Relaxed structures from a DFT study of the L12 Al3Sc(111) / 1 atomic plane of rock-salt TiN(001) / L12 Al3Sc(111) junction

They can include metastable forms and reference structures, such as a clean host or a free molecule. Learned potentials proposed many of the starting structures, and made any amorphous part.

The stack (Al90N10Sc30Ti10), relaxed in r2SCAN under constraints:
140
Lattice="5.848 0 0 -2.924 14.9978 0 0 0 38" pbc="T T F"
Al 1.462 0.836 6.5
Al 4.386 0.836 6.5
Sc 0 3.336 6.5
Al 2.924 3.336 6.5
Al 1.462 5.836 6.5
Al 4.386 5.836 6.5
Al 0 8.335 6.5
Sc 2.924 8.335 6.5
Al -1.462 10.835 6.5
Al 1.462 10.835 6.5
Sc 0 13.334 6.5
Al 2.924 13.334 6.5
Al 0 1.669 8.855
Sc 2.924 1.669 8.855
Al 1.462 4.169 8.855
Al 4.386 4.169 8.855
Sc 0 6.668 8.855
Al 2.924 6.668 8.855
Al -1.462 9.168 8.855
Al 1.462 9.168 8.855
Al 0 11.667 8.855
Sc 2.924 11.667 8.855
Al -1.462 14.167 8.855
Al 1.462 14.167 8.855
Al 2.926 0.029 11.241
Al 4.389 2.499 11.249
Al -1.457 7.483 11.192
Al 1.461 7.483 11.192
Sc 0.001 10.004 11.208
Al 2.925 10.011 11.208
Al -1.461 12.509 11.206
Al 1.465 12.509 11.205
Sc 0.002 0.001 11.268
Al 1.462 2.499 11.25
Al 0.001 4.992 11.26
Sc 2.926 4.985 11.251
Al 0.002 8.281 13.488
Sc 2.926 8.285 13.515
Sc 0.003 13.345 13.546
Al 1.47 5.805 13.612
Al 4.382 5.805 13.612
Al -1.46 10.853 13.556
Al 1.464 10.853 13.556
Al 1.457 0.822 13.652
Al 4.396 0.822 13.653
Sc 0.003 3.311 13.682
Al 2.926 3.338 13.675
Al 2.926 13.296 13.657
Al -1.362 9.208 15.65
Al 1.366 9.21 15.65
Al -1.485 14.056 15.924
Al 1.489 14.056 15.923
Al 1.519 4.287 16.042
Al 4.333 4.289 16.042
Sc 0.003 6.804 15.992
Sc 2.927 1.626 16.064
Sc 2.926 11.467 16.128
Al 0.003 11.625 16.106
Al 0.003 1.589 16.329
Al 2.928 6.932 16.303
N 0.004 7.345 18.21
N 2.927 1.504 18.262
N 0.003 1.553 18.345
N 2.928 7.448 18.302
Ti -1.453 8.942 18.349
Ti 1.467 8.948 18.35
N 2.926 10.686 18.272
Ti 1.462 0.046 18.559
Ti 4.391 0.046 18.559
Ti 1.485 2.986 18.592
Ti 4.368 2.985 18.59
Ti 1.463 5.926 18.623
Ti 4.392 5.925 18.623
N 0.003 4.419 18.837
Ti -1.465 12.028 18.833
Ti 1.463 12.021 18.832
N 2.927 4.467 18.92
N 0.004 10.283 18.91
N 0.002 13.521 18.88
N 2.926 13.624 18.972
Al 0.003 4.383 20.853
Al 0.002 14.038 20.879
Al 1.521 1.683 21.141
Al 4.335 1.685 21.14
Sc 2.927 4.346 21.118
Al 2.927 9.345 21.076
Sc 0.004 9.503 21.054
Sc 2.927 14.166 21.19
Al 1.441 6.914 21.259
Al 4.414 6.914 21.258
Al -1.556 11.762 21.532
Al 1.564 11.76 21.532
Al 2.928 2.635 23.507
Sc 0.003 2.662 23.5
Al 1.458 5.152 23.53
Al 4.397 5.152 23.531
Al 0.004 7.675 23.525
Al 1.472 0.169 23.571
Al 4.384 0.169 23.571
Sc 2.927 7.626 23.637
Al -1.458 10.119 23.627
Al 1.466 10.119 23.627
Sc 0.004 12.686 23.668
Al 2.928 12.69 23.694
Al 0.005 0.984 25.923
Sc 2.928 0.991 25.933
Al 1.465 3.476 25.934
Al 4.391 3.476 25.933
Al 2.928 5.947 25.942
Sc 0.004 5.975 25.915
Al -1.457 8.465 25.978
Al 1.465 8.465 25.978
Al 0.005 10.963 25.975
Sc 2.929 10.97 25.975
Al -1.461 13.491 25.991
Al 1.469 13.49 25.991
Al 1.468 1.81 28.329
Al 4.392 1.81 28.329
Al 0.006 4.31 28.329
Sc 2.93 4.31 28.329
Al 1.468 6.809 28.329
Al 4.392 6.809 28.329
Sc 0.006 9.309 28.329
Al 2.93 9.309 28.329
Al -1.456 11.809 28.329
Al 1.468 11.809 28.329
Al 0.006 14.308 28.329
Sc 2.93 14.308 28.329
Al 1.468 0.143 30.684
Al 4.392 0.143 30.684
Sc 0.006 2.643 30.684
Al 2.93 2.643 30.684
Al 1.468 5.142 30.684
Al 4.392 5.142 30.684
Al 0.006 7.642 30.684
Sc 2.93 7.642 30.684
Al -1.456 10.142 30.684
Al 1.468 10.142 30.684
Sc 0.006 12.641 30.684
Al 2.93 12.641 30.684

The stack (Al90N10Sc30Ti10), relaxed in r2SCAN under constraints:
140
Lattice="5.848 0 0 -2.924 14.9978 0 0 0 38" pbc="T T F"
Al 1.462 0.836 6.5
Al 4.386 0.836 6.5
Sc 0 3.336 6.5
Al 2.924 3.336 6.5
Al 1.462 5.836 6.5
Al 4.386 5.836 6.5
Al 0 8.335 6.5
Sc 2.924 8.335 6.5
Al -1.462 10.835 6.5
Al 1.462 10.835 6.5
Sc 0 13.334 6.5
Al 2.924 13.334 6.5
Al 0 1.669 8.855
Sc 2.924 1.669 8.855
Al 1.462 4.169 8.855
Al 4.386 4.169 8.855
Sc 0 6.668 8.855
Al 2.924 6.668 8.855
Al -1.462 9.168 8.855
Al 1.462 9.168 8.855
Al 0 11.667 8.855
Sc 2.924 11.667 8.855
Al -1.462 14.167 8.855
Al 1.462 14.167 8.855
Al 1.466 2.485 11.172
Al 4.386 2.486 11.171
Al 0.001 5.029 11.206
Sc 2.925 5.012 11.198
Al -1.46 7.517 11.218
Al 1.463 7.517 11.218
Sc 2.925 14.982 11.24
Sc 0.001 9.99 11.297
Al 2.925 10.022 11.259
Al -1.46 12.489 11.254
Al 1.463 12.489 11.255
Al 0.001 14.983 11.253
Sc 0.002 3.285 13.474
Al 2.926 3.293 13.456
Al 1.442 5.861 13.538
Al 4.409 5.862 13.539
Al 1.456 0.81 13.586
Al 4.395 0.81 13.587
Sc 2.926 8.335 13.597
Al -1.456 10.81 13.682
Al 1.461 10.811 13.681
Sc 0.002 13.307 13.684
Al 2.926 13.339 13.666
Al 0.002 8.288 13.753
Al 1.519 4.204 15.595
Al 4.332 4.205 15.595
Sc 2.925 1.827 15.932
Al -1.464 9.015 16.033
Al 1.468 9.015 16.034
Al -1.518 14.328 16.013
Al 1.521 14.326 16.014
Sc 2.926 11.658 16.07
Al 0.003 1.942 16.229
Sc 0.001 6.442 16.23
Al 0.002 11.594 16.319
Al 2.926 6.236 16.727
N 2.927 2.444 18.168
N 0.002 2.535 18.232
Ti 1.476 3.999 18.24
Ti 4.378 4 18.24
N 2.926 11.65 18.263
N 0.002 11.7 18.323
N 0.002 5.757 18.49
Ti 1.468 1.036 18.564
Ti 4.384 1.035 18.565
Ti -1.456 10.212 18.596
Ti 1.46 10.212 18.596
Ti -1.48 13.122 18.579
Ti 1.483 13.123 18.582
N 2.925 5.49 18.671
N 0.002 14.545 18.838
Ti 1.451 7.248 18.92
Ti 4.398 7.247 18.921
N 2.926 8.712 18.929
N 2.926 14.595 18.898
N 0.001 8.803 18.992
Al 0.001 5.011 20.434
Al 0.001 14.651 20.842
Sc 2.927 4.805 20.932
Al 2.925 9.305 20.932
Al 1.46 2.233 21.127
Al 4.392 2.232 21.128
Al -1.517 11.919 21.147
Al 1.521 11.918 21.149
Sc 2.926 14.587 21.091
Sc 0.002 9.42 21.229
Al 1.409 7.043 21.566
Al 4.444 7.042 21.566
Al 2.926 2.96 23.408
Al 1.467 0.437 23.481
Al 4.384 0.437 23.48
Sc 0.001 12.938 23.477
Al 2.926 12.907 23.496
Sc 0.001 2.913 23.565
Al 1.486 5.387 23.624
Al 4.367 5.386 23.623
Al -1.468 10.438 23.574
Al 1.471 10.438 23.575
Al 0.002 7.955 23.706
Sc 2.926 7.963 23.687
Al 0.002 1.227 25.903
Sc 2.926 1.258 25.865
Al 1.465 3.731 25.944
Al 4.388 3.731 25.944
Al 0.003 11.263 25.909
Sc 2.926 11.265 25.922
Al -1.459 13.758 25.908
Al 1.464 13.757 25.909
Sc 0.003 6.237 25.965
Al 2.927 6.22 25.956
Al -1.458 8.763 25.991
Al 1.462 8.763 25.991
Al 1.466 2.082 28.308
Al 4.39 2.082 28.308
Al 0.004 4.582 28.308
Sc 2.928 4.582 28.308
Al 1.466 7.081 28.308
Al 4.39 7.081 28.308
Sc 0.004 9.581 28.308
Al 2.928 9.581 28.308
Al -1.458 12.081 28.308
Al 1.466 12.081 28.308
Al 0.004 14.58 28.308
Sc 2.928 14.58 28.308
Al 1.466 0.415 30.663
Al 4.39 0.415 30.663
Sc 0.004 2.915 30.663
Al 2.928 2.915 30.663
Al 1.466 5.414 30.663
Al 4.39 5.414 30.663
Al 0.004 7.914 30.663
Sc 2.928 7.914 30.663
Al -1.458 10.413 30.663
Al 1.466 10.413 30.663
Sc 0.004 12.913 30.663
Al 2.928 12.913 30.663

The stack (Al90N10Sc30Ti10), relaxed in r2SCAN under constraints:
140
Lattice="5.848 0 0 -2.924 14.9978 0 0 0 38" pbc="T T F"
Al 1.462 0.836 6.5
Al 4.386 0.836 6.5
Sc 0 3.336 6.5
Al 2.924 3.336 6.5
Al 1.462 5.836 6.5
Al 4.386 5.836 6.5
Al 0 8.335 6.5
Sc 2.924 8.335 6.5
Al -1.462 10.835 6.5
Al 1.462 10.835 6.5
Sc 0 13.334 6.5
Al 2.924 13.334 6.5
Al 0 1.669 8.855
Sc 2.924 1.669 8.855
Al 1.462 4.169 8.855
Al 4.386 4.169 8.855
Sc 0 6.668 8.855
Al 2.924 6.668 8.855
Al -1.462 9.168 8.855
Al 1.462 9.168 8.855
Al 0 11.667 8.855
Sc 2.924 11.667 8.855
Al -1.462 14.167 8.855
Al 1.462 14.167 8.855
Sc 0.001 0.008 11.207
Al 2.925 0.015 11.208
Al 1.464 2.512 11.207
Al 4.387 2.513 11.207
Al 0.002 5.029 11.243
Al 1.465 7.5 11.25
Sc 0.002 9.986 11.248
Al -1.463 12.484 11.191
Al 1.466 12.484 11.192
Sc 2.926 5.001 11.269
Al -1.461 7.499 11.251
Al 2.925 9.992 11.261
Sc 0.002 13.288 13.514
Al 2.926 13.285 13.487
Al 1.466 0.858 13.554
Al 4.386 0.858 13.554
Sc 0.003 3.349 13.551
Al -1.453 10.806 13.609
Al 1.458 10.806 13.609
Al 2.926 3.302 13.664
Al 1.47 5.822 13.653
Al 4.383 5.822 13.652
Al 0.002 8.341 13.67
Sc 2.927 8.311 13.685
Al -1.556 14.214 15.648
Al 1.56 14.212 15.648
Al 1.488 4.059 15.934
Al 4.365 4.059 15.936
Al -1.402 9.299 16.037
Al 1.406 9.301 16.036
Sc 2.927 11.81 15.986
Sc 2.926 1.47 16.131
Al 0.002 1.623 16.12
Sc 0.003 6.638 16.064
Al 2.927 6.601 16.326
Al 0.004 11.946 16.3
N 2.928 12.368 18.209
N 2.925 0.717 18.275
N 0.003 6.532 18.263
N 2.927 6.582 18.339
N 0.005 12.477 18.302
Ti -1.453 13.979 18.35
Ti 1.472 13.969 18.349
Ti 1.468 5.075 18.561
Ti 4.386 5.076 18.561
Ti -1.438 8.016 18.591
Ti 1.444 8.015 18.589
Ti -1.461 10.956 18.618
Ti 1.468 10.954 18.619
Ti 1.461 2.052 18.831
Ti 4.382 2.06 18.831
N 2.928 9.448 18.841
N 0.005 0.315 18.906
N 0.002 3.553 18.877
N 0.003 9.498 18.916
N 2.926 3.662 18.97
Al 0.002 4.084 20.878
Al 2.927 9.429 20.854
Sc 2.929 14.562 21.049
Al 1.408 6.732 21.144
Al 4.448 6.731 21.144
Sc 0.004 9.393 21.116
Al 0.004 14.409 21.058
Sc 2.928 4.221 21.193
Al -1.481 11.973 21.245
Al 1.489 11.972 21.243
Al 1.562 1.818 21.533
Al 4.294 1.819 21.533
Al 0.004 7.69 23.51
Sc 2.927 7.72 23.495
Al -1.464 10.208 23.527
Al 1.472 10.208 23.528
Al 2.928 12.728 23.516
Al 1.465 0.175 23.627
Al 4.392 0.175 23.627
Al 1.459 5.224 23.572
Al 4.397 5.224 23.572
Sc 0.004 12.682 23.629
Sc 0.004 2.743 23.666
Al 2.928 2.746 23.694
Sc 0.005 6.043 25.934
Al 2.929 6.037 25.92
Al -1.459 8.53 25.932
Al 1.467 8.53 25.93
Al 0.005 11 25.938
Sc 2.929 11.028 25.912
Al 0.005 1.016 25.973
Sc 2.929 1.024 25.974
Al 1.469 3.545 25.99
Al 4.388 3.545 25.99
Al -1.458 13.517 25.975
Al 1.467 13.516 25.974
Al 1.468 1.86 28.328
Al 4.392 1.86 28.328
Al 0.006 4.36 28.328
Sc 2.93 4.36 28.328
Al 1.468 6.86 28.328
Al 4.392 6.86 28.328
Sc 0.006 9.359 28.328
Al 2.93 9.359 28.328
Al -1.456 11.859 28.328
Al 1.468 11.859 28.328
Al 0.006 14.359 28.328
Sc 2.93 14.359 28.328
Al 1.468 0.193 30.682
Al 4.392 0.193 30.682
Sc 0.006 2.693 30.682
Al 2.93 2.693 30.682
Al 1.468 5.193 30.682
Al 4.392 5.193 30.682
Al 0.006 7.692 30.682
Sc 2.93 7.692 30.682
Al -1.456 10.192 30.682
Al 1.468 10.192 30.682
Sc 0.006 12.692 30.682
Al 2.93 12.692 30.682

The stack (Al90N10Sc30Ti10), relaxed in r2SCAN under constraints:
140
Lattice="5.848 0 0 -2.924 14.9978 0 0 0 38" pbc="T T F"
Al 1.462 0.836 6.5
Al 4.386 0.836 6.5
Sc 0 3.336 6.5
Al 2.924 3.336 6.5
Al 1.462 5.836 6.5
Al 4.386 5.836 6.5
Al 0 8.335 6.5
Sc 2.924 8.335 6.5
Al -1.462 10.835 6.5
Al 1.462 10.835 6.5
Sc 0 13.334 6.5
Al 2.924 13.334 6.5
Al 0 1.669 8.855
Sc 2.924 1.669 8.855
Al 1.462 4.169 8.855
Al 4.386 4.169 8.855
Sc 0 6.668 8.855
Al 2.924 6.668 8.855
Al -1.462 9.168 8.855
Al 1.462 9.168 8.855
Al 0 11.667 8.855
Sc 2.924 11.667 8.855
Al -1.462 14.167 8.855
Al 1.462 14.167 8.855
Al 1.477 2.484 11.171
Al 4.388 2.486 11.171
Al 0.001 5.038 11.218
Sc 2.926 5.006 11.206
Al 1.451 7.511 11.244
Al 4.364 7.518 11.228
Al 1.469 12.5 11.231
Sc -2.914 14.984 11.243
Al 0.008 14.988 11.247
Sc 0.007 9.994 11.276
Al 2.929 10.013 11.26
Al -1.464 12.483 11.256
Sc 0.017 3.265 13.462
Al 2.943 3.293 13.477
Al 1.478 0.805 13.591
Al 4.412 0.801 13.589
Al 1.449 5.851 13.555
Al 4.384 5.866 13.583
Al 1.528 10.875 13.602
Al -0.051 8.237 13.67
Sc 2.879 8.366 13.68
Al -1.429 10.822 13.655
Sc 0.019 13.325 13.652
Al 2.948 13.34 13.671
Al 4.435 4.148 15.615
Al 1.486 4.152 15.609
Al 0.971 9.371 15.836
Sc 2.961 1.797 15.948
Al -1.49 14.298 16.027
Al 1.551 14.285 16.02
Sc 2.968 11.609 16.071
Al 0.042 1.869 16.243
Sc 0.03 6.491 16.265
Al 0.049 11.828 16.379
Al 3.297 8.495 16.747
Al 2.971 5.918 16.831
N 2.98 2.361 18.186
N 0.056 2.453 18.26
Ti 1.51 3.895 18.277
Ti 4.445 3.899 18.285
N 3 11.584 18.279
N 0.075 11.654 18.402
N 0.065 5.651 18.548
Ti 1.537 10.132 18.534
Ti 1.528 0.957 18.582
Ti 4.438 0.958 18.582
Ti -1.335 10.148 18.593
Ti -1.42 13.058 18.609
Ti 1.554 13.058 18.6
N 2.987 5.384 18.741
N 3.01 8.597 18.795
N 0.085 8.69 18.946
N 0.066 14.482 18.862
N 2.989 14.53 18.92
Ti -1.354 7.12 18.98
Ti 1.516 7.118 18.958
Al 0.069 4.898 20.525
Al 2.998 9.252 20.895
Al 0.067 14.591 20.862
Sc 2.995 4.737 20.968
Al 1.531 2.17 21.141
Al 4.457 2.173 21.14
Sc 2.992 14.525 21.111
Sc 0.076 9.361 21.204
Al -1.448 11.865 21.165
Al 1.594 11.861 21.159
Al -1.334 6.991 21.591
Al 1.488 6.996 21.576
Al 2.994 2.903 23.43
Al 1.533 0.385 23.5
Al 4.454 0.386 23.499
Sc 0.07 12.889 23.486
Al 2.995 12.855 23.513
Sc 0.07 2.867 23.57
Al 1.554 5.337 23.641
Al 4.434 5.335 23.646
Al -1.398 10.388 23.575
Al 1.542 10.387 23.578
Al 0.075 7.917 23.714
Sc 2.996 7.913 23.706
Al 0.072 1.178 25.915
Sc 2.995 1.207 25.881
Al 0.073 11.212 25.917
Sc 2.997 11.213 25.932
Al -1.39 13.706 25.919
Al 1.535 13.706 25.92
Al 1.535 3.681 25.955
Al 4.458 3.681 25.957
Sc 0.073 6.19 25.974
Al 2.997 6.172 25.972
Al -1.386 8.714 26.002
Al 1.532 8.715 26.002
Al 1.536 2.031 28.319
Al 4.46 2.031 28.319
Al 0.074 4.531 28.319
Sc 2.998 4.531 28.319
Al 1.536 7.03 28.319
Al 4.46 7.03 28.319
Sc 0.074 9.53 28.319
Al 2.998 9.53 28.319
Al -1.388 12.03 28.319
Al 1.536 12.03 28.319
Al 0.074 14.529 28.319
Sc 2.998 14.529 28.319
Al 1.536 0.364 30.674
Al 4.46 0.364 30.674
Sc 0.074 2.864 30.674
Al 2.998 2.864 30.674
Al 1.536 5.363 30.674
Al 4.46 5.363 30.674
Al 0.074 7.863 30.674
Sc 2.998 7.863 30.674
Al -1.388 10.363 30.674
Al 1.536 10.363 30.674
Sc 0.074 12.862 30.674
Al 2.998 12.862 30.674

The stack (Al90N10Sc30Ti10), relaxed in r2SCAN under constraints:
140
Lattice="5.848 0 0 -2.924 14.9978 0 0 0 38" pbc="T T F"
Al 1.462 0.836 6.5
Al 4.386 0.836 6.5
Sc 0 3.336 6.5
Al 2.924 3.336 6.5
Al 1.462 5.836 6.5
Al 4.386 5.836 6.5
Al 0 8.335 6.5
Sc 2.924 8.335 6.5
Al -1.462 10.835 6.5
Al 1.462 10.835 6.5
Sc 0 13.334 6.5
Al 2.924 13.334 6.5
Al 0 1.669 8.855
Sc 2.924 1.669 8.855
Al 1.462 4.169 8.855
Al 4.386 4.169 8.855
Sc 0 6.668 8.855
Al 2.924 6.668 8.855
Al -1.462 9.168 8.855
Al 1.462 9.168 8.855
Al 0 11.667 8.855
Sc 2.924 11.667 8.855
Al -1.462 14.167 8.855
Al 1.462 14.167 8.855
Sc 0.001 0.007 11.196
Al 2.925 0.01 11.193
Al 1.462 2.52 11.205
Al 4.388 2.52 11.205
Al -1.464 12.476 11.186
Al 1.467 12.475 11.187
Al 0.002 5.035 11.252
Sc 2.925 5.009 11.272
Al -1.458 7.497 11.265
Al 1.462 7.497 11.264
Sc 0.002 9.978 11.26
Al 2.926 9.984 11.26
Al 1.458 0.855 13.519
Al 4.393 0.856 13.52
Sc 0.003 13.284 13.498
Al 2.926 13.282 13.467
Al 2.926 3.338 13.644
Sc 0.002 3.364 13.575
Al -1.457 10.799 13.612
Al 1.463 10.799 13.613
Al 1.47 5.835 13.676
Al 4.383 5.836 13.676
Al 0.003 8.335 13.728
Sc 2.927 8.313 13.696
Al -1.552 14.209 15.629
Al 1.557 14.208 15.63
Sc 2.926 1.502 15.982
Al 0.003 1.616 15.971
Al 1.487 4.045 15.985
Al 4.365 4.045 15.986
Sc 2.927 11.793 15.964
Sc 0.003 6.619 16.146
Al -1.426 9.248 16.093
Al 1.432 9.249 16.094
Al 0.004 11.899 16.234
Al 2.928 6.556 16.549
N 2.927 12.32 18.192
N 0.003 12.437 18.208
Ti -1.469 13.891 18.314
Ti 1.474 13.891 18.315
N 2.927 0.49 18.409
N 0.004 6.456 18.403
Ti 1.388 1.865 18.558
Ti 4.465 1.868 18.559
N 0.003 3.414 18.588
Ti 1.388 4.955 18.57
Ti 4.466 4.958 18.57
Ti -1.458 10.932 18.551
Ti 1.465 10.931 18.551
N 0.002 0.383 18.721
N 2.927 6.371 18.662
Ti -1.446 7.958 18.786
Ti 1.452 7.957 18.786
N 2.927 9.41 18.858
N 0.003 9.535 18.915
N 2.927 3.471 19.657
Al 2.927 0.222 20.59
Al 2.927 9.959 20.85
Sc 0.003 0.268 20.953
Al -1.493 12.62 21.008
Al 1.502 12.618 21.007
Al 1.536 2.832 21.055
Al 4.321 2.834 21.055
Al 0.003 5.301 21.147
Sc 2.928 5.367 21.054
Sc 0.004 10.087 21.135
Al -1.373 7.679 21.468
Al 1.382 7.68 21.468
Al 1.472 1.037 23.422
Al 4.386 1.036 23.423
Al 2.929 3.546 23.443
Al 2.929 13.539 23.375
Sc 0.004 13.564 23.402
Sc 0.005 3.513 23.452
Al -1.462 11.081 23.482
Al 1.472 11.081 23.482
Al 1.466 6.03 23.571
Al 4.393 6.03 23.571
Al 0.005 8.597 23.626
Sc 2.929 8.598 23.602
Al 0.006 1.852 25.827
Sc 2.93 1.873 25.811
Al 0.006 11.896 25.831
Sc 2.929 11.897 25.836
Al -1.466 14.385 25.822
Al 1.476 14.385 25.824
Al 1.464 4.363 25.867
Al 4.397 4.363 25.867
Sc 0.006 6.878 25.898
Al 2.93 6.867 25.896
Al -1.452 9.403 25.906
Al 1.464 9.403 25.906
Sc 0.007 0.211 28.232
Al 2.931 0.211 28.232
Al 1.469 2.711 28.232
Al 4.393 2.711 28.232
Al 0.007 5.211 28.232
Sc 2.931 5.211 28.232
Al -1.455 7.71 28.232
Al 1.469 7.71 28.232
Sc 0.007 10.21 28.232
Al 2.931 10.21 28.232
Al -1.455 12.709 28.232
Al 1.469 12.709 28.232
Al 1.469 1.044 30.587
Al 4.393 1.044 30.587
Sc 0.007 3.543 30.587
Al 2.931 3.543 30.587
Al 1.469 6.043 30.587
Al 4.393 6.043 30.587
Al 0.007 8.543 30.587
Sc 2.931 8.543 30.587
Al -1.455 11.042 30.587
Al 1.469 11.042 30.587
Sc 0.007 13.542 30.587
Al 2.931 13.542 30.587

The stack (Al90N10Sc30Ti10), relaxed in r2SCAN under constraints:
140
Lattice="5.848 0 0 -2.924 14.9978 0 0 0 38" pbc="T T F"
Al 1.462 0.836 6.5
Al 4.386 0.836 6.5
Sc 0 3.336 6.5
Al 2.924 3.336 6.5
Al 1.462 5.836 6.5
Al 4.386 5.836 6.5
Al 0 8.335 6.5
Sc 2.924 8.335 6.5
Al -1.462 10.835 6.5
Al 1.462 10.835 6.5
Sc 0 13.334 6.5
Al 2.924 13.334 6.5
Al 0 1.669 8.855
Sc 2.924 1.669 8.855
Al 1.462 4.169 8.855
Al 4.386 4.169 8.855
Sc 0 6.668 8.855
Al 2.924 6.668 8.855
Al -1.462 9.168 8.855
Al 1.462 9.168 8.855
Al 0 11.667 8.855
Sc 2.924 11.667 8.855
Al -1.462 14.167 8.855
Al 1.462 14.167 8.855
Al 1.457 2.49 11.229
Al 4.374 2.488 11.243
Al -0.001 4.983 11.229
Sc 2.92 4.994 11.244
Al -1.454 7.494 11.183
Al 1.465 7.495 11.187
Sc 0.006 10.007 11.222
Al 2.931 10.031 11.206
Al -1.457 12.515 11.227
Al 1.463 12.514 11.228
Al 2.924 0.013 11.258
Sc 2.923 14.996 11.268
Al 0.026 8.303 13.538
Sc 2.945 8.335 13.474
Al 1.458 0.829 13.646
Al 4.384 0.82 13.646
Sc -0.01 3.305 13.644
Al 2.914 3.295 13.579
Al 1.494 5.81 13.614
Al 4.401 5.838 13.563
Al -1.445 10.828 13.576
Al 1.464 10.83 13.576
Sc 0.001 13.324 13.641
Al 2.923 13.348 13.672
Al 4.214 4.26 15.824
Al -1.411 9.096 15.761
Al 1.46 9.087 15.763
Sc 0.037 6.608 15.945
Al 1.447 4.282 15.979
Al 2.999 6.741 15.96
Sc 2.931 11.558 15.983
Al -1.496 14.181 16.037
Al 1.482 14.18 16.036
Sc 2.899 1.775 16.054
Al -0.006 1.766 16.331
Al 0.011 11.515 16.252
N 0.713 5.176 17.619
N 2.931 11.266 18.16
N 0.006 11.286 18.266
N -0.001 2.074 18.38
N 2.937 2.087 18.367
Ti -1.45 9.84 18.443
Ti 1.462 9.803 18.447
Ti 1.404 3.425 18.501
Ti 4.377 3.499 18.503
Ti -1.475 12.689 18.541
Ti 1.493 12.689 18.541
Ti 1.474 0.54 18.639
Ti 4.388 0.577 18.633
Ti 1.453 6.881 18.579
Ti 4.326 6.955 18.582
N 0.012 8.293 18.714
N 2.922 8.307 18.704
N 0.007 14.092 18.816
N 2.93 14.112 18.922
N 3.636 5.204 19.464
Al 2.915 8.614 20.751
Al 0.009 13.863 20.83
Sc -0.026 8.605 21.028
Al -1.497 11.197 21.045
Al 1.481 11.197 21.046
Al 0.073 3.64 21.122
Sc 2.96 3.772 21.138
Al 4.371 6.098 21.105
Sc 2.931 13.82 21.099
Al 1.513 1.283 21.321
Al 4.384 1.294 21.319
Al 1.289 6.121 21.259
Sc 2.913 7.075 23.439
Al -1.466 9.552 23.436
Al 1.46 9.561 23.436
Al 2.923 12.03 23.41
Sc 0 12.054 23.44
Al 2.949 2.076 23.544
Al 1.476 4.542 23.519
Al 4.418 4.57 23.468
Al -0.011 7.085 23.503
Al -1.444 14.55 23.507
Al 1.464 14.548 23.506
Sc 0.02 2.045 23.607
Sc -0.003 5.387 25.838
Al 1.451 7.892 25.839
Al 0.002 10.367 25.824
Sc 2.925 10.382 25.814
Al 0.008 0.35 25.876
Sc 2.931 0.373 25.86
Al 1.47 2.886 25.899
Al 4.389 2.885 25.896
Al 2.925 5.397 25.853
Al -1.466 7.89 25.853
Al -1.455 12.863 25.854
Al 1.464 12.864 25.855
Al 1.466 1.212 28.227
Al 4.39 1.212 28.227
Al 0.004 3.712 28.227
Sc 2.928 3.712 28.227
Al 1.466 6.211 28.227
Al 4.39 6.211 28.227
Sc 0.004 8.711 28.227
Al 2.928 8.711 28.227
Al -1.458 11.211 28.227
Al 1.466 11.211 28.227
Al 0.004 13.71 28.227
Sc 2.928 13.71 28.227
Sc 0.004 2.045 30.582
Al 2.928 2.045 30.582
Al 1.466 4.544 30.582
Al 4.39 4.544 30.582
Al 0.004 7.044 30.582
Sc 2.928 7.044 30.582
Al -1.458 9.544 30.582
Al 1.466 9.544 30.582
Sc 0.004 12.043 30.582
Al 2.928 12.043 30.582
Al -1.458 14.543 30.582
Al 1.466 14.543 30.582

One of the parted halves (Al45N10Sc15Ti10), relaxed in r2SCAN with the first 24 atoms held:
80
Lattice="5.848 0 0 -2.924 14.9978 0 0 0 38" pbc="T T F"
Al 1.462 0.836 6.5
Al 4.386 0.836 6.5
Sc 0 3.336 6.5
Al 2.924 3.336 6.5
Al 1.462 5.836 6.5
Al 4.386 5.836 6.5
Al 0 8.335 6.5
Sc 2.924 8.335 6.5
Al -1.462 10.835 6.5
Al 1.462 10.835 6.5
Sc 0 13.334 6.5
Al 2.924 13.334 6.5
Al 0 1.669 8.855
Sc 2.924 1.669 8.855
Al 1.462 4.169 8.855
Al 4.386 4.169 8.855
Sc 0 6.668 8.855
Al 2.924 6.668 8.855
Al -1.462 9.168 8.855
Al 1.462 9.168 8.855
Al 0 11.667 8.855
Sc 2.924 11.667 8.855
Al -1.462 14.167 8.855
Al 1.462 14.167 8.855
Sc 0 0.01 11.207
Al 2.924 0.011 11.189
Al 1.46 2.522 11.199
Al 4.387 2.522 11.2
Al 0.001 5.029 11.243
Al -1.462 12.479 11.179
Al 1.461 12.48 11.178
Sc 2.924 5.006 11.286
Al 1.464 7.499 11.259
Al 4.384 7.499 11.26
Sc 0 9.978 11.268
Al 2.924 9.981 11.258
Al 1.464 0.859 13.52
Al 4.382 0.86 13.52
Sc -0.001 13.283 13.479
Al 2.923 13.269 13.462
Sc 0 3.361 13.554
Al -1.457 10.806 13.616
Al 1.454 10.806 13.615
Al 2.923 3.331 13.67
Al 1.461 5.84 13.683
Al 4.386 5.84 13.681
Al -0.001 8.341 13.722
Sc 2.924 8.32 13.688
Al -1.553 14.191 15.603
Al 1.548 14.192 15.603
Sc 2.921 1.466 15.996
Al -0.003 1.594 16.028
Al 1.455 4.03 15.971
Al 4.388 4.03 15.971
Sc 2.919 11.805 15.97
Sc -0.004 6.637 16.13
Al -1.445 9.269 16.072
Al 1.438 9.269 16.07
Al -0.004 12 16.311
Al 2.919 6.618 16.442
Ti -1.482 14.045 18.224
Ti 1.467 14.047 18.223
N 2.917 0.629 18.283
N 2.917 12.434 18.325
N -0.007 12.543 18.397
Ti 1.434 2.081 18.533
Ti 4.402 2.081 18.534
Ti 1.455 5.016 18.525
Ti 4.378 5.017 18.525
N -0.007 6.532 18.465
Ti -1.48 10.937 18.499
Ti 1.464 10.94 18.497
N 2.917 6.536 18.601
Ti -1.46 8.047 18.583
Ti 1.445 8.049 18.584
N -0.008 0.517 18.66
N -0.007 3.54 18.741
N 2.916 3.557 18.797
N -0.008 9.528 18.846
N 2.917 9.492 18.78
